LuScMnFe3C4 (C2)

This crystal was built from ScMn2C2 (Fddd; itself a constructed crystal) by replacing 50% of the Sc by Lu in an ordered pattern, then replacing 75% of the Mn by Fe in an ordered pattern.

How was it computed?
We optimised the atoms and lattice with plane-wave r2SCAN, keeping the symmetry. For comparison we relaxed it with the hybrid HSE06, PBEsol and the machine-learned potential MACE-MPA-0.

Computing times, on virtual CPUs of a shared AMD EPYC server
Method | k-points | One run
r2SCAN | 8×8×8 | 3.1 min on 1 CPU
PBEsol | 8×8×8 | 2 min on 1 CPU
r2SCAN (second run) | 8×8×8 | 2 min on 1 CPU
HSE06 | 8×8×8 | 3.3 min on 8 CPUs
MACE-MPA-0 | n/a | under 1 s on 1 CPU
One run is the wall time to compute the 10-atom cell from scratch, at fixed geometry with those k-points, plus any analysis of its bands, orbitals and charges, which differs between methods.

The properties listed below are for a state with no moment on Fe or Mn. The formation energy's elemental references include diamond-cubic C and antiferromagnetic fcc Mn. HSE06 tends to make a metal's bands too wide and its moments too large, so a GGA is often nearer to measurement. The density of states is a broadened average over interpolated bands, and can be 20% or more from the value at the Fermi level itself.

Where are the atoms?
The crystal is monoclinic, C2 (No. 5), with a = 6.015 Å, b = 8.674 Å, c = 5.009 Å, β = 125.9°. Its sites are C 4c (0.299, 0.746, 0.113), 4c (0.200, 0.004, 0.387); Lu 2b (0, 0.749, 1/2); Sc 2a (0, 0.503, 0); Fe 2b (0, 0.385, 1/2), 2a (0, 0.865, 0), 2b (0, 0.110, 1/2); Mn 2a (0, 0.138, 0).

What does the calculation predict?
Property | r2SCAN | HSE06 | PBEsol | MACE-MPA-0
Formation energy (eV/atom) | −0.208 | 0.272 | −0.395 | −0.336
Volume per atom (Å³) | 10.59 | 10.40 | 10.45 | 10.70
Density of states within 0.4 eV of E_F (states/eV per atom) | 0.53 | 0.35 | 0.55 | n/a

It has no band gap in r2SCAN. It has none in HSE06 either.

What is known of its stability?
At 0 K, MACE-MPA-0 finds it unstable against strain. Its r2SCAN energy of mixing from LuScMn4C4 and LuScFe4C4 in the F222 structure is −5 meV/atom.